Relaxed structures from a DFT study of interstitial H in amorphous In-Ga oxide (In:Ga = 3:1)

They can include metastable forms and reference structures, such as a clean host or a free molecule. Learned potentials proposed many of the starting structures, and made any amorphous part.

A periodic cell (Ga18HIn54O108, charge +1), relaxed in HSE06:
181
Lattice="13.2113 0 0 0 13.2113 0 0 0 13.2113" pbc="T T T"
In 5.08 2.706 0.031
In 10.958 6.948 0.015
In 6.253 7.636 0.185
O 12.387 11.52 0.213
O 1.794 12.065 0.201
O 11.639 1.127 0.408
O 1.021 1.458 0.599
O 3.054 3.636 0.557
O 9.589 3.625 0.62
O 12.158 8.79 0.576
In 8.516 9.985 0.644
In 7.783 0.474 0.754
In 5.451 11.135 0.777
O 7.658 6.082 0.884
In 2.774 0.344 1.249
O 12.229 5.518 1.215
O 1.613 6.968 1.167
In 0.719 10.527 1.226
In 3.307 8.289 1.296
In 10.871 12.398 1.325
O 5.883 4.022 1.366
O 7.338 11.713 1.53
Ga 12.879 1.721 1.847
O 4.988 7.012 1.785
O 7.558 8.47 1.84
O 10.174 7.175 1.955
O 4.824 9.634 1.963
O 6.681 1.586 2.1
O 4.42 12.448 2.141
O 9.302 0.204 2.229
Ga 2.657 3.43 2.293
In 10.715 4.585 2.292
Ga 0.347 6.243 2.279
O 9.813 10.596 2.263
Ga 5.102 5.322 2.413
Ga 8.448 6.732 2.453
In 11.208 8.994 2.586
O 2.226 9.851 2.578
O 3.623 1.826 2.726
O 12.193 0.195 2.821
O 11.654 2.788 2.776
O 1.087 2.657 3.043
In 7.302 3.377 2.989
O 12.787 10.4 3.041
O 3.429 4.898 3.052
O 8.83 4.868 3.075
O 12.819 7.669 3.224
O 1.774 12.802 3.18
Ga 8.553 11.843 3.308
In 6.199 8.94 3.367
In 5.445 0.608 3.462
In 3.344 11.312 3.683
O 0.813 5.332 3.833
In 10.573 1.147 3.946
O 6.185 4.929 3.868
In 1.048 8.972 4.139
In 13.197 12.098 4.141
O 8.142 7.29 4.214
In 2.321 1.295 4.315
O 8.833 2.377 4.27
O 11.292 5.045 4.421
O 2.782 7.835 4.395
O 7.13 12.717 4.354
O 7.863 10.093 4.463
O 9.914 12.358 4.495
In 13.006 3.612 4.593
O 10.687 8.66 4.619
O 4.937 10.403 4.706
In 2.648 5.776 4.793
O 5.602 7.641 4.834
O 6.003 2.161 4.858
O 3.895 0.011 4.973
In 11.877 6.98 5.043
Ga 8.947 8.684 5.104
O 1.489 10.874 5.175
In 9.752 3.933 5.444
O 11.445 2.464 5.519
In 6.855 6.137 5.468
O 3.118 3.808 5.593
In 7.742 1.181 5.733
O 1.115 1.999 5.786
Ga 4.871 3.22 5.845
In 4.196 8.675 5.815
O 12.276 12.847 5.79
O 0.268 8.036 5.873
In 6.714 11.134 5.935
O 8.691 5.506 6.469
In 10.36 12.031 6.47
O 0.521 4.481 6.602
O 5.848 4.565 6.588
O 3.22 6.621 6.743
O 9.416 0.582 6.842
O 8.936 8.372 6.945
In 12.74 1.233 7.038
O 8.529 2.878 6.985
O 11.307 6.298 6.964
O 6.373 13.051 6.954
In 4.329 0.128 7.057
Ga 1.958 3.284 7.124
In 1.452 11.097 7.211
O 4.211 2.138 7.268
O 2.998 9.345 7.348
O 5.694 9.773 7.28
In 1.59 7.817 7.383
O 8.361 11.221 7.453
O 6.328 6.861 7.63
Ga 9.67 6.813 7.689
Ga 12.651 5.354 7.773
O 11.307 10.821 7.8
O 3.266 11.838 7.831
In 4.603 5.662 7.987
In 7.651 4.429 8.088
O 0.489 12.691 8.229
Ga 9.604 1.812 8.285
O 1.031 2.141 8.409
Ga 6.487 8.48 8.384
O 11.434 1.859 8.52
O 2.971 4.229 8.514
O 0.676 9.561 8.55
In 9.586 9.817 8.559
O 0.545 6.591 8.711
Ga 4.169 10.342 8.685
In 7.243 12.6 8.842
O 5.891 4.284 9.177
O 11.911 4.577 9.204
O 8.864 5.921 9.158
O 10.488 7.916 9.215
In 4.405 2.674 9.343
H 1.38 9.619 9.255
O 8.814 0.631 9.529
O 8.814 3.212 9.548
O 5.36 11.631 9.487
Ga 1.567 0.429 9.553
O 7.827 8.997 9.586
In 12.404 11.407 9.599
O 3.361 0.851 9.742
O 6.048 1.274 9.745
O 5.19 8.872 9.718
In 12.475 7.934 9.843
In 12.784 2.805 9.999
O 4.098 6.323 10.003
In 2.079 5.484 10.081
O 2.933 9.753 10.096
In 10.191 4.577 10.323
O 10.334 10.693 10.313
O 1.179 12.094 10.668
In 8.718 7.453 10.791
Ga 3.703 8.073 10.804
O 7.609 11.933 10.83
In 7.646 2 10.914
O 12.796 9.667 10.923
In 6.365 10.29 10.858
O 11.706 12.913 10.903
O 0.813 1.429 11.015
O 1.093 4.04 11.038
In 5.676 5.165 11.047
O 1.92 7.342 10.972
In 4.866 0.1 11.118
In 9.635 12.56 11.067
O 4.318 3.542 11.341
O 11.205 3.104 11.397
O 6.823 6.803 11.517
O 12.322 6.887 11.643
In 2.492 10.914 11.752
O 9.587 5.769 11.949
O 7.169 3.843 11.958
O 4.566 11.484 12.139
In 2.126 2.676 12.2
In 11.205 10.049 12.208
In 0.044 13.175 12.335
O 9.058 1.15 12.357
O 9.608 8.559 12.441
O 6.332 1.077 12.502
In 0.725 7.731 12.628
O 4.31 8.074 12.552
O 3.645 1.158 12.689
Ga 10.47 2.297 12.833
O 6.717 9.692 12.789
O 9.722 11.492 12.941
Ga 8.327 4.778 13.037
O 1.884 9.394 13.093

A periodic cell (Ga18HIn54O108, charge +1), relaxed in r2SCAN:
181
Lattice="13.2113 0 0 0 13.2113 0 0 0 13.2113" pbc="T T T"
In 5.141 2.651 0.091
In 6.277 7.612 0.219
O 12.401 11.526 0.215
O 1.805 12.103 0.161
O 11.654 1.126 0.403
O 1.033 1.485 0.59
O 3.108 3.627 0.574
O 9.571 3.6 0.641
O 12.113 8.775 0.581
In 8.518 9.978 0.628
In 7.809 0.447 0.724
In 5.439 11.139 0.771
O 7.68 6.07 0.887
O 1.58 6.971 1.103
In 2.779 0.368 1.247
O 12.22 5.482 1.156
In 0.76 10.606 1.258
In 10.877 12.398 1.341
O 5.895 4.07 1.375
In 3.289 8.256 1.367
O 7.337 11.69 1.54
Ga 12.884 1.722 1.849
O 7.581 8.458 1.843
O 5.041 7.047 1.894
O 4.817 9.628 1.948
O 6.61 1.593 1.997
O 10.191 7.12 1.97
O 4.404 12.443 2.138
O 9.288 0.205 2.224
Ga 0.33 6.226 2.223
O 9.816 10.58 2.244
Ga 2.65 3.445 2.303
In 10.705 4.586 2.291
Ga 5.087 5.326 2.459
Ga 8.456 6.719 2.464
In 11.196 8.986 2.592
O 2.234 9.88 2.591
O 3.635 1.837 2.736
O 12.206 0.182 2.816
O 11.657 2.781 2.794
O 1.093 2.638 3.042
In 7.283 3.351 2.989
O 3.392 4.936 3.044
O 12.782 10.394 3.046
O 8.81 4.849 3.118
O 12.809 7.661 3.178
O 1.762 12.789 3.175
Ga 8.514 11.82 3.286
In 5.43 0.604 3.444
In 6.169 8.889 3.354
In 3.332 11.329 3.729
O 0.784 5.305 3.768
O 6.148 4.893 3.918
In 10.599 1.108 4.008
In 1.058 8.948 4.119
O 8.154 7.282 4.217
In 13.196 12.082 4.176
In 2.321 1.291 4.326
O 8.821 2.34 4.25
O 2.855 7.832 4.251
O 7.1 12.721 4.332
O 11.275 5.042 4.408
O 7.846 10.096 4.437
O 9.881 12.311 4.462
In 12.991 3.599 4.582
O 10.691 8.674 4.65
O 4.92 10.381 4.713
O 5.996 2.183 4.803
In 2.564 5.81 4.803
O 5.638 7.654 4.902
In 11.875 6.957 5.013
O 3.884 13.205 4.997
Ga 8.932 8.699 5.102
O 1.456 10.834 5.222
In 9.718 3.931 5.415
In 6.873 6.123 5.482
O 11.42 2.496 5.555
O 3.097 3.823 5.552
In 7.702 1.187 5.728
O 12.166 12.946 5.707
O 1.095 1.994 5.788
Ga 4.859 3.248 5.789
O 0.418 7.784 5.762
In 4.153 8.645 5.818
In 6.665 11.139 5.907
In 10.306 12.026 6.445
O 8.713 5.516 6.477
O 0.539 4.496 6.568
O 5.843 4.55 6.605
O 3.207 6.665 6.734
O 9.407 0.607 6.805
O 8.859 8.377 6.949
O 6.329 13.064 6.939
In 12.722 1.227 7.049
O 8.485 2.887 6.98
O 11.333 6.359 6.98
In 4.268 0.125 7.128
Ga 1.968 3.274 7.095
O 4.175 2.161 7.218
O 5.687 9.762 7.284
In 1.4 10.966 7.31
O 2.994 9.325 7.398
O 8.332 11.227 7.425
In 1.529 7.853 7.458
Ga 12.658 5.348 7.748
O 6.368 6.826 7.66
Ga 9.666 6.826 7.681
O 11.276 10.87 7.785
O 3.229 11.792 7.867
In 4.596 5.681 7.976
In 7.635 4.449 8.104
O 0.479 12.699 8.189
Ga 9.599 1.832 8.258
Ga 6.577 8.485 8.324
O 1.04 2.153 8.408
O 0.39 9.429 8.411
O 11.423 1.845 8.54
O 2.973 4.24 8.486
In 9.591 9.845 8.549
Ga 4.188 10.317 8.684
O 0.564 6.527 8.76
In 7.249 12.619 8.811
O 5.87 4.307 9.203
O 11.907 4.54 9.156
O 8.866 5.927 9.16
O 10.447 7.933 9.194
In 4.415 2.681 9.307
Ga 1.579 0.428 9.508
O 8.838 0.635 9.501
O 5.374 11.627 9.478
O 3.393 0.821 9.637
O 8.813 3.223 9.55
O 7.867 9.026 9.581
In 12.484 11.351 9.591
O 6.061 1.274 9.7
In 12.441 8.051 9.745
O 5.3 8.831 9.706
In 12.795 2.797 10.003
In 2.044 5.485 10.017
O 4.037 6.322 10.032
O 3.058 9.673 10.168
In 10.211 4.588 10.312
O 10.431 10.664 10.316
H 1.762 8.32 10.394
O 1.217 12.085 10.613
In 8.705 7.446 10.784
Ga 3.947 8.076 10.829
In 6.421 10.304 10.843
O 7.674 11.931 10.794
In 7.661 1.983 10.897
O 1.9 7.509 10.932
O 11.768 12.923 10.867
O 0.88 1.443 11
O 12.909 9.637 11.049
In 9.7 12.573 11.033
In 4.867 0.089 11.087
O 1.083 4.095 11.069
In 5.638 5.133 11.1
O 4.287 3.495 11.338
O 11.233 3.126 11.415
O 6.794 6.793 11.508
O 12.298 6.923 11.569
In 2.499 10.903 11.735
O 7.128 3.797 12
O 9.559 5.742 11.95
O 4.583 11.465 12.116
In 2.187 2.712 12.18
In 11.216 10.053 12.227
O 9.091 1.15 12.329
In 0.068 13.201 12.329
O 9.591 8.55 12.438
O 6.359 1.022 12.457
In 0.601 7.876 12.647
O 4.317 7.926 12.608
O 3.676 1.141 12.674
Ga 10.484 2.303 12.837
O 6.706 9.674 12.782
O 9.72 11.514 12.926
Ga 8.313 4.743 13.046
O 1.921 9.414 13.134
In 10.939 6.911 13.198

A periodic cell (Ga18HIn54O108, charge +1), relaxed in HSE06:
181
Lattice="13.2113 0 0 0 13.2113 0 0 0 13.2113" pbc="T T T"
In 5.094 2.698 0.044
In 6.273 7.621 0.21
O 12.407 11.524 0.228
O 1.815 12.091 0.189
O 11.648 1.12 0.402
O 1.026 1.462 0.6
O 3.056 3.635 0.576
O 9.594 3.612 0.606
O 12.118 8.785 0.568
In 8.518 9.979 0.631
In 7.793 0.472 0.744
In 5.447 11.136 0.78
O 7.672 6.075 0.868
O 1.581 6.98 1.109
In 2.788 0.361 1.248
O 12.21 5.511 1.168
In 3.296 8.262 1.338
In 0.765 10.603 1.267
In 10.875 12.392 1.33
O 5.876 4.036 1.369
O 7.339 11.707 1.523
O 5.009 7.019 1.843
O 7.56 8.465 1.834
Ga 12.879 1.701 1.851
O 10.177 7.171 1.933
O 4.829 9.616 1.941
O 6.662 1.586 2.074
O 9.298 0.2 2.217
Ga 0.332 6.233 2.232
O 4.409 12.441 2.151
Ga 2.645 3.433 2.312
In 10.717 4.571 2.274
O 9.812 10.585 2.251
Ga 5.088 5.315 2.44
Ga 8.459 6.722 2.442
In 11.205 8.989 2.584
O 2.238 9.864 2.597
O 3.613 1.818 2.737
O 12.195 0.174 2.827
O 11.655 2.776 2.773
In 7.301 3.37 2.978
O 12.791 10.389 3.046
O 1.084 2.627 3.051
O 3.417 4.897 3.074
O 8.831 4.856 3.054
O 12.814 7.662 3.184
O 1.754 12.77 3.193
Ga 8.529 11.835 3.291
In 6.178 8.907 3.359
In 5.431 0.608 3.456
In 3.331 11.321 3.723
O 0.801 5.292 3.762
O 6.192 4.917 3.876
In 10.579 1.129 3.962
In 1.063 8.941 4.129
O 8.151 7.277 4.199
In 13.187 12.067 4.184
In 2.302 1.27 4.318
O 8.822 2.364 4.261
O 2.843 7.824 4.298
O 7.105 12.716 4.342
O 11.279 5.031 4.405
O 7.848 10.091 4.445
O 9.882 12.349 4.479
In 12.993 3.596 4.583
O 10.687 8.65 4.625
O 4.915 10.384 4.713
O 5.982 2.165 4.842
In 2.578 5.797 4.805
O 5.643 7.667 4.891
In 11.87 6.951 5.01
O 3.877 13.207 4.984
Ga 8.935 8.684 5.089
O 1.446 10.819 5.234
In 9.743 3.919 5.436
O 11.428 2.47 5.521
In 6.868 6.126 5.464
O 3.101 3.822 5.593
In 7.706 1.189 5.723
O 1.106 1.982 5.793
Ga 4.85 3.223 5.834
O 0.401 7.778 5.76
In 4.161 8.649 5.818
O 12.208 12.896 5.753
In 6.685 11.132 5.917
O 8.704 5.509 6.46
In 10.312 12.05 6.455
O 0.517 4.472 6.58
O 5.838 4.558 6.585
O 3.2 6.65 6.741
O 9.367 0.593 6.834
O 8.885 8.373 6.933
O 6.333 13.049 6.945
In 12.741 1.21 7.049
O 8.509 2.891 6.98
O 11.325 6.334 6.968
In 4.281 0.105 7.083
Ga 1.955 3.274 7.106
O 4.191 2.128 7.253
O 5.693 9.768 7.281
In 1.408 10.961 7.319
In 1.533 7.851 7.436
O 3.009 9.319 7.399
O 8.329 11.224 7.438
O 6.349 6.835 7.645
Ga 9.67 6.825 7.674
Ga 12.657 5.353 7.757
O 11.255 10.889 7.801
O 3.235 11.803 7.864
In 4.594 5.674 7.964
In 7.642 4.446 8.087
O 0.491 12.678 8.229
Ga 9.596 1.823 8.271
Ga 6.562 8.484 8.325
O 1.033 2.141 8.411
O 0.403 9.41 8.38
O 11.425 1.841 8.515
O 2.98 4.23 8.495
In 9.588 9.842 8.546
Ga 4.189 10.327 8.69
O 0.574 6.531 8.753
In 7.245 12.618 8.818
O 8.87 5.924 9.147
O 5.874 4.304 9.175
O 11.902 4.541 9.162
O 10.459 7.935 9.182
In 4.412 2.675 9.327
Ga 1.577 0.428 9.543
O 8.825 0.636 9.52
O 8.807 3.219 9.544
O 5.377 11.621 9.495
O 7.866 9.01 9.569
In 12.454 11.371 9.593
O 3.377 0.847 9.714
O 6.055 1.276 9.737
In 12.449 8.069 9.73
O 5.302 8.845 9.709
In 12.787 2.799 9.99
In 2.056 5.488 10.01
O 4.041 6.327 10.021
O 3.065 9.685 10.182
In 10.201 4.577 10.302
O 10.392 10.67 10.315
H 1.773 8.316 10.402
O 1.22 12.102 10.663
In 8.713 7.449 10.775
Ga 3.949 8.081 10.821
In 6.433 10.302 10.838
O 7.662 11.934 10.795
In 7.66 1.989 10.908
O 1.905 7.507 10.937
O 11.746 12.9 10.891
O 0.838 1.448 11.013
O 1.104 4.087 11.044
O 12.873 9.679 10.996
In 9.679 12.561 11.044
In 4.867 0.104 11.113
In 5.674 5.144 11.06
O 4.316 3.533 11.341
O 11.217 3.108 11.389
O 6.801 6.803 11.502
O 12.311 6.968 11.57
In 2.509 10.911 11.749
O 9.581 5.758 11.929
O 7.164 3.827 11.964
O 4.574 11.501 12.148
In 2.138 2.703 12.2
In 11.215 10.056 12.213
O 9.074 1.142 12.343
In 0.063 13.181 12.332
O 9.593 8.557 12.423
O 6.344 1.068 12.49
O 4.326 7.968 12.595
O 3.657 1.17 12.686
In 0.611 7.867 12.658
Ga 10.483 2.29 12.822
O 6.713 9.686 12.775
O 9.732 11.493 12.93
Ga 8.335 4.763 13.027
O 1.903 9.418 13.127
In 10.942 6.937 13.187

A periodic cell (Ga18HIn54O108, charge +1), relaxed in r2SCAN:
181
Lattice="13.2113 0 0 0 13.2113 0 0 0 13.2113" pbc="T T T"
In 5.114 2.682 0.086
In 6.268 7.634 0.191
O 12.371 11.546 0.241
O 1.758 12.076 0.161
O 11.642 1.14 0.425
O 1.023 1.471 0.593
O 3.081 3.608 0.563
O 9.578 3.632 0.64
O 12.189 8.817 0.571
In 8.548 9.974 0.642
In 7.797 0.488 0.74
In 5.509 11.132 0.838
O 7.677 6.093 0.885
O 12.243 5.51 1.151
O 1.642 6.914 1.161
In 0.678 10.502 1.227
In 2.767 0.342 1.253
O 5.88 4.083 1.38
In 3.309 8.26 1.419
In 10.858 12.393 1.381
O 7.382 11.718 1.582
O 7.587 8.475 1.85
Ga 12.89 1.745 1.868
O 5.059 7.061 1.883
O 6.615 1.612 2.031
O 10.201 7.137 1.958
O 4.815 9.66 2.026
O 4.417 12.453 2.139
O 9.293 0.257 2.224
Ga 0.347 6.218 2.25
Ga 2.654 3.452 2.302
In 10.71 4.629 2.287
O 9.827 10.587 2.268
Ga 5.083 5.344 2.464
Ga 8.456 6.741 2.457
In 11.209 8.981 2.596
O 2.213 9.888 2.57
O 3.63 1.841 2.732
O 12.204 0.213 2.839
O 11.645 2.812 2.775
O 1.086 2.645 3.038
In 7.28 3.387 2.988
O 3.387 4.948 3.043
O 8.815 4.881 3.11
O 12.769 10.393 3.059
O 12.826 7.663 3.183
O 1.772 12.796 3.166
Ga 8.506 11.825 3.314
In 6.2 8.885 3.385
In 5.43 0.617 3.462
In 3.346 11.31 3.706
O 0.783 5.302 3.796
In 10.544 1.17 3.927
O 6.149 4.92 3.922
In 1.083 8.94 4.123
O 8.146 7.308 4.213
O 2.901 7.851 4.219
In 13.203 12.088 4.155
In 2.327 1.287 4.319
O 8.797 2.384 4.264
O 11.283 5.038 4.419
O 9.91 12.357 4.436
O 7.107 12.737 4.357
O 7.875 10.118 4.461
In 12.998 3.595 4.601
O 10.716 8.655 4.649
O 4.932 10.4 4.737
O 5.986 2.196 4.822
In 2.566 5.842 4.812
O 5.647 7.668 4.931
In 11.914 6.949 5.033
O 3.887 13.202 4.992
Ga 8.959 8.701 5.106
O 1.484 10.828 5.183
In 9.728 3.947 5.434
O 11.425 2.45 5.532
In 6.88 6.137 5.5
O 3.091 3.849 5.552
In 7.691 1.209 5.749
O 0.507 7.704 5.748
O 1.105 1.977 5.787
Ga 4.848 3.267 5.795
In 4.162 8.667 5.842
O 12.261 12.806 5.808
In 6.657 11.142 5.936
In 10.286 12.037 6.414
O 8.722 5.533 6.483
O 0.529 4.447 6.588
O 5.844 4.558 6.611
O 3.234 6.69 6.734
O 9.395 0.609 6.816
O 8.906 8.374 6.943
In 12.713 1.216 7.02
O 8.506 2.9 6.994
O 11.352 6.339 6.985
O 6.311 13.085 6.955
In 4.254 0.128 7.118
Ga 1.994 3.263 7.1
O 4.132 2.171 7.211
O 5.665 9.769 7.312
In 1.349 10.977 7.251
O 2.988 9.364 7.406
O 8.295 11.247 7.431
In 1.56 7.849 7.5
O 6.375 6.826 7.688
Ga 9.712 6.845 7.704
O 11.195 10.814 7.728
Ga 12.68 5.341 7.771
O 3.146 11.85 7.889
In 4.596 5.682 7.99
In 7.66 4.472 8.114
Ga 9.601 1.826 8.276
O 0.364 9.431 8.302
O 0.426 12.648 8.289
O 1.055 2.096 8.395
Ga 6.473 8.474 8.399
O 11.43 1.771 8.548
O 2.968 4.24 8.501
In 9.512 9.823 8.534
Ga 4.127 10.346 8.722
O 0.565 6.515 8.762
In 7.221 12.629 8.833
O 11.913 4.472 9.138
O 5.903 4.293 9.206
O 8.906 5.936 9.169
O 10.49 7.964 9.221
In 4.433 2.705 9.306
Ga 1.623 0.463 9.444
O 8.826 0.635 9.517
In 12.237 11.415 9.485
O 5.326 11.653 9.489
O 8.848 3.229 9.557
O 7.811 9.018 9.603
O 3.417 0.872 9.657
O 6.077 1.294 9.701
In 12.555 8.124 9.746
O 5.2 8.85 9.746
In 12.791 2.729 10.003
O 4.099 6.309 10.021
H 1.602 11.239 9.953
In 2.052 5.469 10.082
O 2.996 9.771 10.202
In 10.247 4.598 10.323
O 10.27 10.725 10.293
O 1.554 12.013 10.539
In 8.75 7.469 10.781
Ga 3.722 8.06 10.831
O 7.572 11.979 10.85
In 7.657 2.028 10.901
O 12.829 9.862 10.896
In 6.362 10.299 10.871
O 11.749 12.895 10.917
O 0.875 1.306 10.992
O 1.086 3.974 11.024
O 1.942 7.338 10.981
In 4.895 0.107 11.09
In 5.656 5.168 11.084
In 9.621 12.595 11.082
O 4.308 3.506 11.349
O 11.248 3.11 11.422
O 6.846 6.805 11.517
O 12.316 7.011 11.559
In 2.683 10.838 11.939
O 7.156 3.843 11.986
O 9.612 5.772 11.957
In 2.191 2.649 12.164
In 11.224 10.088 12.191
O 4.68 11.499 12.183
O 9.081 1.176 12.345
In 13.209 0.012 12.411
O 9.633 8.582 12.445
O 6.354 1.081 12.473
In 0.749 7.698 12.627
O 4.311 8.061 12.603
O 3.667 1.115 12.68
O 6.737 9.693 12.81
Ga 10.478 2.323 12.855
O 9.718 11.524 12.947
Ga 8.335 4.792 13.03
In 10.988 6.966 13.196
O 1.904 9.35 13.166

A periodic cell (Ga18HIn54O108, charge +1), relaxed in HSE06:
181
Lattice="13.2113 0 0 0 13.2113 0 0 0 13.2113" pbc="T T T"
In 5.066 2.725 0.041
In 6.271 7.643 0.185
O 12.39 11.547 0.243
O 1.79 12.051 0.203
O 11.643 1.132 0.419
O 1.019 1.437 0.597
O 3.034 3.611 0.563
O 9.605 3.644 0.605
O 12.19 8.841 0.562
In 8.56 9.969 0.642
In 7.782 0.518 0.761
O 7.678 6.096 0.869
In 5.525 11.129 0.854
O 12.237 5.542 1.156
O 1.646 6.926 1.168
In 0.69 10.498 1.238
In 2.779 0.331 1.259
O 5.871 4.046 1.369
In 3.322 8.267 1.391
In 10.865 12.386 1.365
O 7.391 11.737 1.567
O 5.031 7.029 1.828
O 7.574 8.48 1.841
Ga 12.888 1.716 1.867
O 10.193 7.191 1.92
O 4.837 9.643 2.017
O 6.668 1.605 2.11
O 9.308 0.252 2.21
O 4.425 12.447 2.159
Ga 2.651 3.439 2.31
In 10.731 4.612 2.263
Ga 0.35 6.23 2.256
O 9.829 10.595 2.268
Ga 5.093 5.329 2.441
Ga 8.468 6.744 2.436
In 11.222 8.99 2.588
O 2.224 9.868 2.583
O 3.612 1.82 2.732
O 12.198 0.198 2.845
O 11.649 2.804 2.756
O 1.081 2.63 3.041
In 7.308 3.405 2.972
O 3.423 4.904 3.071
O 8.847 4.884 3.052
O 12.783 10.391 3.059
O 12.833 7.667 3.19
O 1.765 12.775 3.192
Ga 8.515 11.845 3.306
In 6.215 8.901 3.39
In 5.43 0.623 3.476
In 3.342 11.304 3.708
O 0.813 5.281 3.776
In 10.538 1.182 3.895
O 6.205 4.946 3.874
In 1.094 8.928 4.138
O 8.151 7.302 4.194
In 13.195 12.072 4.174
In 2.309 1.269 4.313
O 8.806 2.402 4.272
O 2.901 7.844 4.267
O 11.293 5.033 4.412
O 9.903 12.388 4.443
O 7.111 12.733 4.365
O 7.874 10.114 4.464
In 13.005 3.599 4.596
O 10.713 8.639 4.628
O 4.923 10.406 4.741
In 2.585 5.828 4.806
O 5.972 2.177 4.862
O 5.661 7.685 4.924
In 11.905 6.949 5.031
O 3.878 13.207 4.982
Ga 8.961 8.69 5.091
O 1.46 10.807 5.215
In 9.75 3.94 5.443
O 11.435 2.443 5.505
In 6.879 6.139 5.482
O 3.095 3.845 5.589
In 7.693 1.213 5.74
O 0.504 7.667 5.734
O 1.112 1.973 5.784
Ga 4.839 3.238 5.843
In 4.177 8.672 5.849
O 12.272 12.799 5.831
In 6.667 11.136 5.941
In 10.278 12.06 6.409
O 8.716 5.525 6.464
O 0.507 4.424 6.603
O 5.839 4.567 6.587
O 3.24 6.669 6.733
O 9.358 0.6 6.835
O 8.926 8.371 6.926
In 12.716 1.226 7.006
O 8.529 2.904 6.99
O 11.349 6.326 6.979
O 6.308 13.07 6.961
In 4.259 0.106 7.079
Ga 1.98 3.263 7.11
O 4.14 2.137 7.246
O 5.672 9.771 7.305
In 1.361 10.948 7.289
O 3.003 9.344 7.42
O 8.283 11.248 7.441
In 1.572 7.819 7.47
O 6.362 6.834 7.676
Ga 9.714 6.845 7.697
O 11.163 10.828 7.717
Ga 12.681 5.348 7.784
O 3.152 11.854 7.89
In 4.602 5.673 7.979
In 7.669 4.467 8.093
O 0.369 9.369 8.248
Ga 9.592 1.818 8.285
O 0.436 12.606 8.341
O 1.044 2.073 8.392
Ga 6.457 8.474 8.398
O 11.428 1.761 8.527
O 2.975 4.226 8.509
In 9.493 9.821 8.522
Ga 4.117 10.351 8.743
O 0.58 6.511 8.766
In 7.207 12.628 8.84
O 11.905 4.472 9.141
O 5.911 4.281 9.175
O 8.91 5.931 9.154
O 10.488 7.973 9.209
In 4.426 2.696 9.327
Ga 1.616 0.459 9.473
O 8.805 0.636 9.53
O 8.842 3.223 9.547
In 12.137 11.483 9.462
O 5.321 11.648 9.509
O 7.806 9.006 9.593
O 3.393 0.892 9.735
O 6.064 1.295 9.737
In 12.551 8.158 9.713
O 5.202 8.865 9.749
In 12.781 2.734 9.991
O 4.12 6.31 10.004
In 2.075 5.46 10.082
H 1.377 11.261 10.11
O 3 9.77 10.228
In 10.232 4.586 10.312
O 10.22 10.745 10.276
O 1.541 12.046 10.647
In 8.759 7.476 10.769
Ga 3.733 8.058 10.831
O 12.788 9.93 10.811
In 7.652 2.036 10.909
In 6.367 10.299 10.874
O 7.548 11.988 10.855
O 11.704 12.9 10.941
O 0.83 1.318 10.999
O 1.104 3.962 11.005
In 5.698 5.179 11.039
O 1.981 7.296 11.014
In 4.896 0.119 11.117
In 9.581 12.591 11.101
O 4.339 3.547 11.347
O 11.233 3.097 11.399
O 6.859 6.814 11.515
O 12.334 7.091 11.553
O 7.203 3.877 11.943
O 9.64 5.793 11.934
In 2.716 10.836 11.96
In 2.138 2.633 12.189
In 11.236 10.098 12.169
O 4.688 11.527 12.217
O 9.062 1.173 12.357
O 9.644 8.597 12.421
In 0.004 13.194 12.396
O 6.341 1.126 12.506
In 0.776 7.684 12.629
O 4.33 8.109 12.595
O 3.65 1.14 12.691
Ga 10.482 2.308 12.838
O 6.753 9.703 12.807
O 9.739 11.5 12.944
Ga 8.364 4.813 13.01
In 10.998 7.002 13.182
O 1.895 9.351 13.162
